Relaxed point defects in TaNb3C4 (Cmmm)

Each is one defect in a periodic cell, named by the atoms that it adds and removes. Nearby atoms may have rearranged, and its site needn't be the most stable one. Unless it was free, the lattice is the bulk crystal's, which may come from another functional.

Cu in place of one Ta atom (C36CuNb27Ta8), relaxed in r2SCAN:
72
Lattice="0 8.9537 -3.1667 0 0 -9.5 -9.4959 4.4769 0" pbc="T T T"
Nb -4.748 6.716 -11.081
Nb -1.554 6.758 -11.112
C -7.897 8.953 -11.086
C -4.769 8.955 -11.082
C -1.603 8.955 -11.055
Nb -7.945 11.223 -11.111
C -3.163 2.248 -9.499
C -0.004 2.286 -9.497
Nb -6.364 4.471 -9.501
Ta -3.153 4.491 -9.507
Cu -9.27 4.662 -9.501
C -6.336 6.722 -9.503
C -3.166 6.705 -9.498
C -0.003 6.748 -9.501
Nb -3.218 8.945 -9.465
Ta -0.008 8.941 -9.533
Nb -9.489 9.019 -9.5
Ta -6.343 8.969 -9.494
C -6.335 11.184 -9.504
Nb -4.751 2.244 -7.908
Nb -1.565 2.202 -7.939
C -7.889 4.48 -7.877
C -4.724 4.474 -7.92
C -1.597 4.474 -7.917
Nb -7.928 6.696 -7.929
Nb -4.764 6.705 -7.909
Nb -1.59 6.725 -7.916
C -4.797 8.95 -7.917
C -7.907 8.953 -7.915
C -1.569 8.952 -7.916
Nb -7.906 11.201 -7.916
Nb -3.213 8.958 -6.369
C -3.159 2.247 -6.339
C 0 2.218 -6.334
Nb -6.284 4.47 -6.294
Ta -3.153 4.48 -6.32
Nb -0.002 4.478 -6.336
C -6.337 6.726 -6.329
C -3.159 6.705 -6.336
C -0.001 6.732 -6.33
Ta -6.34 8.96 -6.344
C -6.336 11.184 -6.326
Nb -7.904 6.71 -4.75
Nb -4.736 6.726 -4.757
C -1.601 8.944 -4.776
Nb -4.744 11.186 -4.756
Nb -4.742 2.241 -4.749
Nb -1.585 2.226 -4.747
C -7.928 4.478 -4.748
C -4.702 4.482 -4.748
C -1.588 4.474 -4.747
Nb -1.559 6.745 -4.722
C -7.899 8.954 -4.745
C -4.769 8.956 -4.748
Nb -7.946 11.207 -4.717
C -3.158 2.248 -3.159
Nb -0.008 4.41 -3.158
Nb -6.278 4.48 -3.2
Ta -3.155 4.465 -3.17
C -9.494 6.676 -3.163
C -6.33 6.727 -3.165
C -3.161 6.704 -3.162
C -0.003 6.68 -3.168
Ta -6.328 8.946 -3.16
Nb -3.117 8.949 -3.164
C -6.334 11.181 -3.166
Ta -0.002 0.004 -3.131
Nb -1.564 2.19 -1.56
C -7.888 4.469 -1.621
C -4.725 4.476 -1.579
C -1.596 4.473 -1.581
Nb -7.933 6.688 -1.565

Cu in place of one Nb atom (C36CuNb26Ta9), relaxed in r2SCAN:
72
Lattice="0 8.9537 -3.1667 0 0 -9.5 -9.4959 4.4769 0" pbc="T T T"
Nb -1.573 6.704 -11.087
C -7.894 8.938 -11.08
C -4.767 8.954 -11.081
C -1.562 8.961 -11.079
Nb -7.92 11.129 -11.075
Nb -4.744 11.181 -11.075
C -0.027 2.23 -9.519
C -3.168 2.256 -9.498
Ta -9.479 4.511 -9.48
Nb -6.348 4.49 -9.48
Ta -3.162 4.476 -9.503
C -6.298 6.727 -9.532
C -3.161 6.706 -9.495
Nb -9.475 8.922 -9.47
Ta -6.36 8.93 -9.471
Nb -3.164 8.958 -9.501
C -9.492 11.211 -9.498
C -6.332 11.182 -9.5
Nb -1.537 2.246 -7.913
C -7.93 4.45 -7.918
C -4.732 4.481 -7.915
C -1.6 4.48 -7.915
Cu -7.672 6.593 -7.926
Nb -4.772 6.719 -7.914
Nb -1.573 6.735 -7.925
C -7.902 8.978 -7.914
C -4.769 8.952 -7.918
C -1.564 8.961 -7.915
Nb -7.907 11.263 -7.918
Ta -9.474 4.521 -6.358
Nb -9.475 8.935 -6.361
Ta -6.36 8.939 -6.354
C -0.028 2.238 -6.312
C -3.167 2.255 -6.331
Nb -6.348 4.503 -6.349
Ta -3.167 4.482 -6.328
C -6.3 6.735 -6.302
C -3.161 6.704 -6.335
Nb -3.18 8.951 -6.321
C -9.493 11.21 -6.334
C -6.343 11.18 -6.333
C -7.934 4.506 -4.751
C -4.732 4.484 -4.754
C -1.597 4.475 -4.752
Nb -7.924 6.709 -4.779
C -1.558 8.961 -4.751
Nb -7.916 11.194 -4.752
Nb -4.76 11.189 -4.763
Nb -4.761 2.25 -4.742
Nb -1.629 2.234 -4.72
Nb -4.708 6.715 -4.716
Nb -1.573 6.722 -4.738
C -7.897 8.951 -4.749
C -4.772 8.953 -4.747
Ta -0.007 0.009 -3.162
C -0.007 2.23 -3.165
C -3.195 2.252 -3.167
Nb -6.326 4.483 -3.166
Ta -3.168 4.479 -3.165
Nb -0.002 4.477 -3.165
C -6.326 6.732 -3.164
C -3.139 6.708 -3.164
Ta -6.317 8.953 -3.17
Nb -3.149 8.964 -3.17
C -9.484 11.212 -3.164
C -6.334 11.184 -3.162
Nb -1.626 2.248 -1.613
C -7.931 4.489 -1.579
C -4.734 4.485 -1.576
C -1.597 4.476 -1.579
Nb -7.917 6.737 -1.555
Nb -4.699 6.729 -1.608

Cu in place of one C atom (C35CuNb27Ta9), relaxed in r2SCAN:
72
Lattice="0 8.9537 -3.1667 0 0 -9.5 -9.4959 4.4769 0" pbc="T T T"
Nb -4.74 6.712 -11.076
Nb -1.592 6.716 -11.083
C -7.889 8.954 -11.086
C -4.766 8.954 -11.083
C -1.569 8.95 -11.083
Nb -7.903 11.19 -11.081
C -3.172 2.25 -9.498
Cu 0 2.25 -9.501
Nb -6.345 4.503 -9.501
Ta -3.147 4.451 -9.499
C -6.324 6.727 -9.502
C -3.166 6.702 -9.497
C -0.001 6.775 -9.496
Ta -6.363 8.93 -9.491
Nb -3.18 8.956 -9.511
Nb -9.494 9.133 -9.5
C -6.327 11.176 -9.499
Nb -4.756 2.242 -7.921
C -7.927 4.472 -7.919
C -4.728 4.479 -7.924
C -1.605 4.481 -7.913
Nb -4.749 6.707 -7.925
Nb -1.569 6.717 -7.899
C -1.562 8.949 -7.917
C -7.896 8.957 -7.911
C -4.766 8.952 -7.921
Nb -7.912 11.198 -7.91
Nb -1.71 2.241 -7.797
Nb -7.783 6.712 -7.799
Nb -9.493 8.938 -6.361
C -0.002 2.225 -6.332
C -3.195 2.253 -6.305
Ta -9.493 4.48 -6.35
Nb -6.328 4.474 -6.331
Ta -3.17 4.485 -6.332
C -6.301 6.733 -6.304
C -3.165 6.702 -6.336
C 0 6.727 -6.334
Nb -3.167 8.948 -6.325
Ta -6.327 8.962 -6.339
C -6.331 11.18 -6.332
Nb -4.728 2.23 -4.752
C -1.594 4.481 -4.752
Nb -7.921 6.714 -4.755
Nb -1.584 6.711 -4.757
C -1.561 8.947 -4.753
Nb -7.927 11.189 -4.769
Nb -1.575 2.237 -4.747
C -7.941 4.474 -4.747
C -4.73 4.477 -4.75
Nb -4.768 6.725 -4.749
C -7.897 8.958 -4.749
C -4.766 8.956 -4.746
C -3.195 2.253 -3.196
Nb -6.329 4.471 -3.169
Ta -3.171 4.486 -3.167
C -9.495 6.703 -3.168
C -6.3 6.731 -3.196
C -3.168 6.705 -3.167
Ta -0.002 8.777 -3.166
Ta -6.315 8.957 -3.158
Nb -3.133 8.977 -3.179
C -9.494 11.154 -3.17
C -6.331 11.18 -3.169
Ta -0.002 0.014 -3.145
Nb -0.004 4.473 -3.144
Nb -1.714 2.229 -1.7
Nb -7.785 6.702 -1.702
Nb -4.749 2.244 -1.575
C -7.928 4.468 -1.585
C -4.731 4.476 -1.576
C -1.607 4.479 -1.583

Mg in place of one Ta atom (C36MgNb27Ta8), relaxed in r2SCAN:
72
Lattice="0 8.9537 -3.1667 0 0 -9.5 -9.4959 4.4769 0" pbc="T T T"
Nb -1.566 6.738 -11.097
C -7.898 8.955 -11.085
C -4.768 8.954 -11.084
C -1.593 8.958 -11.059
Nb -7.93 11.215 -11.097
C -3.166 2.253 -9.5
C -0.001 2.263 -9.5
Nb -6.352 4.476 -9.503
Ta -3.163 4.486 -9.505
C -6.332 6.728 -9.503
C -3.165 6.704 -9.5
C -0.001 6.746 -9.499
Nb -3.198 8.948 -9.479
Ta -0.003 8.949 -9.52
Nb -9.494 8.994 -9.502
Ta -6.338 8.962 -9.499
C -6.334 11.182 -9.502
Nb -4.753 2.242 -7.91
Nb -1.569 2.224 -7.933
C -7.902 4.48 -7.892
C -4.727 4.475 -7.917
C -1.598 4.476 -7.92
Nb -7.925 6.7 -7.93
Nb -4.754 6.71 -7.911
Nb -1.587 6.717 -7.917
C -7.903 8.954 -7.918
C -4.793 8.951 -7.917
C -1.569 8.953 -7.917
Nb -7.909 11.196 -7.919
Nb -3.193 8.958 -6.358
C -3.161 2.249 -6.336
C 0 2.225 -6.332
Nb -6.302 4.473 -6.309
Ta -3.158 4.478 -6.327
Nb 0 4.477 -6.333
C -6.335 6.726 -6.331
C -3.161 6.705 -6.336
C 0 6.729 -6.335
Ta -6.338 8.952 -6.34
C -6.334 11.182 -6.33
Nb -4.742 6.72 -4.756
C -1.593 8.95 -4.775
Nb -4.743 11.189 -4.757
Nb -4.748 2.238 -4.75
Nb -1.587 2.235 -4.748
C -7.927 4.478 -4.75
C -4.703 4.479 -4.75
C -1.593 4.476 -4.748
Nb -7.909 6.713 -4.749
Nb -1.571 6.731 -4.737
C -7.898 8.954 -4.747
C -4.769 8.955 -4.749
Nb -7.927 11.206 -4.733
C -3.162 2.248 -3.164
C 0.001 2.207 -3.167
Nb -0.002 4.437 -3.165
Nb -6.298 4.483 -3.187
Ta -3.158 4.468 -3.168
C -6.331 6.727 -3.167
C -3.164 6.703 -3.164
C 0.001 6.691 -3.167
Ta -6.333 8.945 -3.162
Nb -3.143 8.955 -3.164
C -6.33 11.178 -3.167
Ta -9.493 4.481 -3.146
Nb -1.566 2.215 -1.57
C -7.903 4.473 -1.607
C -4.728 4.476 -1.583
C -1.598 4.476 -1.582
Nb -7.93 6.693 -1.57
Nb -4.748 6.715 -1.583
Mg 0 0 0

Mg in place of one Nb atom (C36MgNb26Ta9), relaxed in r2SCAN:
72
Lattice="0 8.9537 -3.1667 0 0 -9.5 -9.4959 4.4769 0" pbc="T T T"
Nb -1.575 6.705 -11.083
C -7.894 8.936 -11.083
C -4.768 8.951 -11.083
C -1.566 8.953 -11.081
Nb -7.913 11.154 -11.082
Nb -4.749 11.181 -11.078
C -0.018 2.223 -9.516
C -3.166 2.252 -9.5
Ta -9.483 4.492 -9.488
Nb -6.339 4.483 -9.487
Ta -3.162 4.474 -9.503
C -6.313 6.725 -9.514
C -3.165 6.702 -9.5
Nb -9.485 8.938 -9.489
Ta -6.348 8.934 -9.486
Nb -3.165 8.954 -9.5
C -9.493 11.205 -9.5
C -6.334 11.18 -9.5
Nb -1.562 2.24 -7.914
C -7.93 4.457 -7.917
C -4.729 4.475 -7.916
C -1.601 4.479 -7.917
Mg -7.913 6.715 -7.917
Nb -4.768 6.714 -7.92
Nb -1.582 6.726 -7.922
C -7.896 8.974 -7.917
C -4.765 8.954 -7.919
C -1.563 8.956 -7.917
Nb -7.914 11.23 -7.918
C -0.018 2.229 -6.319
C -3.165 2.252 -6.333
Ta -9.479 4.497 -6.348
Nb -6.341 4.493 -6.344
Ta -3.169 4.48 -6.33
C -6.312 6.73 -6.317
C -3.165 6.702 -6.333
Nb -9.487 8.947 -6.346
Ta -6.343 8.939 -6.346
Nb -3.171 8.951 -6.326
Ta -0.006 8.953 -6.332
C -9.493 11.205 -6.337
C -6.338 11.177 -6.336
Nb -4.756 2.248 -4.75
C -4.731 4.481 -4.752
C -1.598 4.473 -4.753
Nb -7.918 6.708 -4.763
C -1.56 8.958 -4.751
Nb -4.757 11.189 -4.754
Nb -1.609 2.231 -4.735
C -7.932 4.495 -4.75
Nb -4.728 6.712 -4.729
Nb -1.573 6.719 -4.746
C -4.77 8.95 -4.749
C -7.896 8.952 -4.749
Nb -7.913 11.192 -4.75
C -3.191 2.25 -3.167
C -0.005 2.225 -3.166
Nb -6.328 4.476 -3.168
Ta -3.165 4.477 -3.167
Nb -0.002 4.478 -3.165
C -6.325 6.729 -3.167
C -3.14 6.704 -3.166
Ta -6.325 8.955 -3.168
Nb -3.159 8.957 -3.173
C -9.489 11.207 -3.164
C -6.334 11.179 -3.163
Nb -1.603 2.242 -1.604
C -7.931 4.478 -1.584
C -4.732 4.481 -1.581
C -1.6 4.473 -1.581
Nb -7.908 6.722 -1.57
Nb -4.721 6.722 -1.598

Mg in place of one C atom (C35MgNb27Ta9), relaxed in r2SCAN:
72
Lattice="0 8.9537 -3.1667 0 0 -9.5 -9.4959 4.4769 0" pbc="T T T"
Nb -4.737 6.71 -11.072
Nb -1.599 6.715 -11.083
C -7.89 8.95 -11.083
C -4.766 8.953 -11.083
C -1.568 8.954 -11.087
Nb -7.896 11.189 -11.081
C -3.169 2.248 -9.498
Mg -0.001 2.281 -9.504
Ta -3.147 4.449 -9.497
Nb -6.341 4.502 -9.504
C -6.328 6.726 -9.501
C -3.166 6.702 -9.496
C 0 6.803 -9.496
Ta -6.362 8.929 -9.492
Nb -3.182 8.951 -9.509
Nb -9.494 9.214 -9.498
C -6.329 11.175 -9.499
Nb -4.758 2.243 -7.924
C -7.928 4.475 -7.924
C -4.727 4.478 -7.923
C -1.604 4.48 -7.914
Nb -4.746 6.703 -7.93
Nb -1.569 6.721 -7.895
C -4.768 8.949 -7.921
C -7.897 8.954 -7.913
C -1.563 8.951 -7.916
Nb -7.915 11.202 -7.903
Nb -4.728 11.178 -7.92
Nb -7.732 6.709 -7.755
Nb -1.761 2.238 -7.75
Nb -9.494 8.938 -6.359
C -0.002 2.225 -6.338
C -3.214 2.254 -6.289
Ta -9.494 4.483 -6.349
Nb -6.327 4.469 -6.329
Ta -3.173 4.49 -6.331
C -6.283 6.734 -6.289
C -3.165 6.702 -6.336
C 0 6.728 -6.334
Nb -3.168 8.943 -6.328
Ta -6.325 8.966 -6.336
C -6.332 11.18 -6.331
C -1.596 4.479 -4.753
Nb -7.917 6.715 -4.756
Nb -1.579 6.705 -4.763
C -1.56 8.948 -4.751
Nb -7.929 11.183 -4.772
Nb -1.579 2.238 -4.747
C -7.94 4.475 -4.745
C -4.73 4.477 -4.75
Nb -4.766 6.729 -4.748
C -7.895 8.956 -4.749
C -4.764 8.958 -4.746
C -3.214 2.251 -3.212
Nb -6.327 4.465 -3.17
Ta -3.173 4.49 -3.168
C -9.494 6.701 -3.162
C -6.282 6.73 -3.211
C -3.166 6.704 -3.168
C 0 6.655 -3.169
Ta -0.001 8.713 -3.167
Ta -6.313 8.961 -3.159
Nb -3.135 8.976 -3.178
C -6.33 11.178 -3.169
Ta -0.002 0.014 -3.147
Nb -0.002 4.471 -3.142
Nb -1.768 2.223 -1.746
Nb -7.73 6.695 -1.748
Nb -4.754 2.247 -1.571
C -7.929 4.468 -1.583
C -4.73 4.474 -1.577
C -1.606 4.474 -1.58

Sn in place of one Ta atom (C36Nb27SnTa8), relaxed in r2SCAN:
72
Lattice="0 8.9537 -3.1667 0 0 -9.5 -9.4959 4.4769 0" pbc="T T T"
Nb -1.602 6.684 -11.059
C -7.901 8.954 -11.08
C -4.769 8.956 -11.077
C -1.591 8.955 -11.059
Nb -7.898 11.16 -11.071
C -3.161 2.249 -9.5
Nb -6.285 4.477 -9.509
Ta -3.166 4.484 -9.504
Nb -0.007 4.51 -9.495
C -9.494 6.741 -9.5
C -6.335 6.726 -9.498
C -3.17 6.705 -9.496
Ta -0.007 8.95 -9.461
Ta -6.328 8.961 -9.509
Nb -3.185 8.952 -9.479
C -9.493 11.217 -9.505
C -6.327 11.183 -9.497
Nb -4.752 2.241 -7.921
Nb -1.603 2.267 -7.901
C -7.902 4.479 -7.891
C -4.73 4.476 -7.91
C -1.598 4.482 -7.918
Nb -7.896 6.743 -7.895
Nb -4.729 6.711 -7.919
Nb -1.578 6.709 -7.918
C -7.897 8.958 -7.92
C -4.785 8.951 -7.915
C -1.581 8.953 -7.915
Nb -7.917 11.187 -7.915
Nb -3.175 8.957 -6.362
C -3.168 2.249 -6.331
C 0 2.224 -6.34
Nb -6.321 4.474 -6.304
Ta -3.161 4.477 -6.341
Nb 0 4.477 -6.333
C -6.327 6.725 -6.334
C -3.169 6.705 -6.333
C 0 6.73 -6.326
Ta -6.335 8.953 -6.326
C -6.328 11.182 -6.336
Nb -1.579 2.244 -4.752
C -7.915 4.477 -4.751
C -4.711 4.48 -4.752
Nb -1.6 6.688 -4.771
C -4.766 8.954 -4.757
C -1.594 8.952 -4.776
Nb -7.893 11.164 -4.766
Nb -4.748 2.238 -4.75
C -1.599 4.472 -4.746
Nb -7.918 6.722 -4.749
Nb -4.767 6.719 -4.748
C -7.898 8.949 -4.749
C -3.169 2.247 -3.17
C -0.003 2.213 -3.161
Ta -9.489 4.481 -3.206
Nb -6.311 4.479 -3.188
Ta -3.168 4.469 -3.158
C -6.325 6.725 -3.17
C -3.16 6.705 -3.169
C -0.002 6.69 -3.167
Nb -9.489 8.92 -3.172
Ta -6.33 8.946 -3.163
Nb -3.211 8.954 -3.158
C -6.335 11.182 -3.166
Nb -4.744 2.236 -1.579
Nb -1.598 2.27 -1.596
C -7.905 4.476 -1.607
C -4.727 4.475 -1.59
C -1.595 4.477 -1.587
Nb -7.894 6.746 -1.608
Nb -4.748 6.715 -1.583
Sn 0 0 0

Sn in place of one Nb atom (C36Nb26SnTa9), relaxed in r2SCAN:
72
Lattice="0 8.9537 -3.1667 0 0 -9.5 -9.4959 4.4769 0" pbc="T T T"
Ta -0.042 8.954 -12.658
Nb -1.579 6.717 -11.082
C -7.88 8.955 -11.085
C -4.775 8.956 -11.079
C -1.56 8.958 -11.074
Nb -7.934 11.154 -11.053
Nb -4.722 11.153 -11.066
C -3.163 2.256 -9.499
Sn -6.327 4.479 -9.499
Ta -3.117 4.48 -9.506
C -9.491 6.702 -9.498
C -3.164 6.703 -9.496
C -0.004 6.736 -9.495
C -6.324 6.751 -9.498
Nb -9.489 8.964 -9.505
Ta -6.335 8.975 -9.493
Nb -3.163 8.965 -9.515
C -6.323 11.191 -9.504
Nb -1.585 2.243 -7.919
C -7.944 4.479 -7.904
C -4.708 4.48 -7.903
C -1.599 4.477 -7.908
Nb -7.937 6.75 -7.895
Nb -4.718 6.75 -7.888
Nb -1.556 6.71 -7.917
C -7.884 8.962 -7.916
C -4.765 8.961 -7.919
C -1.58 8.952 -7.914
Nb -7.905 11.19 -7.916
Nb -4.748 11.191 -7.916
Ta -0.006 0.002 -6.313
C -0.002 2.223 -6.33
C -3.155 2.259 -6.329
Nb -6.334 4.482 -6.267
Ta -3.162 4.475 -6.308
C -6.327 6.731 -6.339
C -3.155 6.7 -6.333
C -0.003 6.735 -6.331
Nb -9.483 8.954 -6.344
Ta -6.327 8.956 -6.332
Nb -3.17 8.958 -6.32
C -6.327 11.18 -6.325
C -1.579 4.483 -4.75
C -1.56 8.957 -4.756
Nb -7.936 11.162 -4.775
Nb -4.718 11.16 -4.769
Nb -1.578 2.241 -4.748
C -7.951 4.478 -4.748
C -4.703 4.48 -4.75
Nb -7.907 6.72 -4.75
Nb -4.748 6.723 -4.747
Nb -1.603 6.723 -4.748
C -4.771 8.949 -4.748
C -7.889 8.95 -4.745
C -0.003 2.222 -3.168
C -3.156 2.257 -3.168
Ta -9.492 4.482 -3.189
Nb -6.32 4.476 -3.231
Ta -3.152 4.478 -3.184
C -6.331 6.72 -3.161
C -3.155 6.698 -3.169
Ta -6.319 8.936 -3.171
Nb -3.165 8.948 -3.159
C -9.491 11.208 -3.168
C -6.33 11.161 -3.166
Nb -9.492 8.947 -3.149
Nb -1.573 2.239 -1.577
C -7.946 4.479 -1.594
C -4.71 4.479 -1.593
C -1.598 4.477 -1.59
Nb -7.934 6.758 -1.6
Nb -4.719 6.758 -1.61

Sn in place of one C atom (C35Nb27SnTa9), relaxed in r2SCAN:
72
Lattice="0 8.9537 -3.1667 0 0 -9.5 -9.4959 4.4769 0" pbc="T T T"
Nb -4.727 6.71 -11.083
Nb -1.58 6.717 -11.068
C -7.884 8.95 -11.083
C -4.767 8.953 -11.083
C -1.575 8.953 -11.087
Nb -7.916 11.189 -11.091
Nb -4.769 11.197 -11.082
C -3.18 2.247 -9.502
Nb -6.323 4.486 -9.505
Ta -3.168 4.461 -9.496
Nb -0.017 4.771 -9.49
Sn -9.494 6.736 -9.502
C -6.316 6.725 -9.497
C -3.165 6.706 -9.499
Ta -6.343 8.944 -9.5
Nb -3.191 8.957 -9.488
C -6.35 11.179 -9.501
C -9.484 11.317 -9.499
C -7.919 4.475 -7.917
C -4.731 4.48 -7.917
C -1.611 4.488 -7.907
Nb -4.727 6.709 -7.923
Nb -1.565 6.74 -7.912
C -4.782 8.945 -7.918
C -7.89 8.965 -7.909
C -1.569 8.962 -7.912
Nb -7.929 11.217 -7.903
Nb -4.728 11.181 -7.917
Nb -1.793 2.228 -7.724
Nb -7.707 6.704 -7.718
Ta -0.006 0.003 -6.337
C -3.254 2.257 -6.273
Nb -6.315 4.472 -6.323
Ta -3.181 4.486 -6.33
Nb 0 4.487 -6.339
C -9.494 6.716 -6.322
C -6.244 6.738 -6.273
C -3.147 6.701 -6.337
C 0 6.729 -6.335
Nb -3.179 8.946 -6.346
Ta -0.001 8.944 -6.329
Ta -6.315 8.966 -6.323
C -6.349 11.181 -6.331
Nb -1.604 2.239 -4.757
C -1.608 4.468 -4.754
Nb -4.768 6.726 -4.75
Nb -1.565 6.688 -4.766
C -7.887 8.946 -4.753
C -1.57 8.935 -4.755
Nb -7.931 11.165 -4.758
C -7.927 4.486 -4.745
C -4.729 4.478 -4.75
Nb -7.892 6.714 -4.744
C -4.751 8.965 -4.75
Nb -4.773 11.203 -4.745
C -0.001 2.21 -3.178
C -3.252 2.254 -3.228
Nb -6.315 4.475 -3.172
Ta -3.18 4.49 -3.175
C -0.01 6.617 -3.166
C -6.241 6.735 -3.228
C -3.145 6.702 -3.165
Nb -9.489 8.953 -3.161
Ta -6.306 8.958 -3.176
Nb -3.156 8.962 -3.167
C -6.332 11.175 -3.167
Ta -9.485 13.153 -3.176
Nb -1.791 2.217 -1.781
Nb -7.699 6.693 -1.774
C -7.924 4.458 -1.59
C -4.727 4.475 -1.583
C -1.616 4.475 -1.585

Bi in place of one Ta atom (BiC36Nb27Ta8), relaxed in r2SCAN:
72
Lattice="0 8.9537 -3.1667 0 0 -9.5 -9.4959 4.4769 0" pbc="T T T"
C -7.901 8.954 -11.082
C -4.776 8.955 -11.075
Nb -7.888 11.146 -11.061
Nb -4.755 11.194 -11.09
Nb -1.609 6.671 -11.048
C -1.643 8.96 -11.007
C -3.161 2.252 -9.499
Nb -6.262 4.475 -9.506
Ta -3.161 4.483 -9.502
Nb -0.005 4.529 -9.494
C -6.337 6.726 -9.499
C -3.175 6.705 -9.494
C -9.493 6.809 -9.497
Ta -6.329 8.96 -9.507
Nb -3.2 8.952 -9.466
C -9.492 11.227 -9.505
C -6.323 11.184 -9.494
Ta -0.006 8.953 -9.443
Nb -1.613 2.282 -7.893
C -4.722 4.475 -7.907
C -1.599 4.488 -7.917
Nb -4.732 6.71 -7.919
Nb -1.581 6.711 -7.92
Nb -7.89 6.758 -7.885
C -7.898 8.965 -7.918
C -4.802 8.951 -7.915
C -1.591 8.953 -7.916
Nb -7.92 11.19 -7.917
C -7.851 4.482 -7.84
Nb -3.191 8.955 -6.375
C 0 2.226 -6.339
C -3.172 2.25 -6.328
Nb -6.305 4.475 -6.292
Ta -3.163 4.477 -6.341
Nb 0 4.477 -6.333
C -6.324 6.727 -6.329
C -3.172 6.704 -6.338
C 0 6.728 -6.328
Ta -6.333 8.954 -6.326
C -6.324 11.18 -6.339
C -7.904 4.477 -4.751
C -4.694 4.48 -4.752
Nb -1.606 6.672 -4.782
C -1.645 8.949 -4.827
C -4.774 8.955 -4.76
Nb -7.883 11.149 -4.773
Nb -4.748 2.238 -4.75
Nb -1.576 2.241 -4.749
C -1.598 4.466 -4.748
Nb -7.915 6.719 -4.747
Nb -4.764 6.721 -4.747
C -7.897 8.943 -4.75
C -3.173 2.246 -3.172
C -0.004 2.204 -3.161
Ta -9.49 4.478 -3.224
Nb -6.296 4.479 -3.201
Ta -3.167 4.471 -3.159
C -0.003 6.622 -3.17
C -6.321 6.726 -3.172
C -3.159 6.705 -3.168
Nb -9.491 8.902 -3.173
Ta -6.335 8.948 -3.165
Nb -3.234 8.956 -3.161
C -6.335 11.179 -3.168
C -7.853 4.471 -1.66
Nb -4.741 2.237 -1.576
Nb -1.608 2.284 -1.605
C -4.72 4.476 -1.592
C -1.595 4.477 -1.584
Nb -4.748 6.715 -1.583
Nb -7.887 6.759 -1.618
Bi 0 0 0

Bi in place of one Nb atom (BiC36Nb26Ta9), relaxed in r2SCAN:
72
Lattice="0 8.9537 -3.1667 0 0 -9.5 -9.4959 4.4769 0" pbc="T T T"
Nb -1.579 6.716 -11.083
C -7.881 8.956 -11.083
C -4.774 8.955 -11.081
C -1.571 8.957 -11.071
Nb -4.71 11.141 -11.058
Nb -7.943 11.144 -11.044
C -3.162 2.252 -9.5
Bi -6.327 4.479 -9.499
Ta -3.095 4.48 -9.503
C -9.492 6.705 -9.497
C -3.164 6.703 -9.497
C -0.009 6.734 -9.493
C -6.324 6.817 -9.495
Nb -9.486 8.962 -9.502
Ta -6.333 8.996 -9.491
Nb -3.164 8.965 -9.511
Ta -0.022 8.956 -9.469
C -6.323 11.203 -9.506
Nb -1.588 2.241 -7.923
C -7.999 4.482 -7.857
C -4.654 4.483 -7.858
C -1.588 4.476 -7.904
Nb -1.557 6.709 -7.917
Nb -7.949 6.763 -7.891
Nb -4.712 6.765 -7.88
C -7.885 8.969 -7.916
C -4.766 8.969 -7.917
C -1.598 8.952 -7.914
Nb -7.907 11.195 -7.917
Ta -0.015 8.958 -6.366
C -0.006 2.225 -6.327
C -3.151 2.261 -6.326
Nb -6.332 4.483 -6.252
Ta -3.143 4.477 -6.298
C -6.327 6.732 -6.34
C -3.151 6.702 -6.329
C -0.007 6.732 -6.335
Nb -9.483 8.955 -6.343
Ta -6.327 8.956 -6.332
Nb -3.171 8.956 -6.322
C -6.327 11.179 -6.324
Nb -4.753 2.241 -4.751
C -1.56 4.482 -4.75
C -1.571 8.958 -4.76
Nb -7.943 11.147 -4.784
Nb -4.706 11.147 -4.775
Nb -1.579 2.241 -4.748
C -7.961 4.478 -4.748
C -4.694 4.48 -4.749
Nb -7.902 6.715 -4.747
Nb -4.747 6.718 -4.746
Nb -1.602 6.724 -4.747
C -7.888 8.943 -4.747
C -4.77 8.942 -4.749
C -0.007 2.22 -3.171
C -3.152 2.255 -3.171
Nb -6.323 4.474 -3.246
Ta -3.136 4.479 -3.195
C -6.332 6.708 -3.158
C -3.15 6.7 -3.171
Nb -9.49 8.947 -3.153
Ta -6.321 8.916 -3.173
Nb -3.169 8.949 -3.163
Ta -0.063 8.955 -3.16
C -6.331 11.094 -3.169
C -9.49 11.208 -3.167
Nb -1.569 2.242 -1.574
C -8 4.475 -1.64
C -4.655 4.475 -1.64
C -1.588 4.478 -1.593
Nb -7.945 6.77 -1.607
Nb -4.71 6.769 -1.619
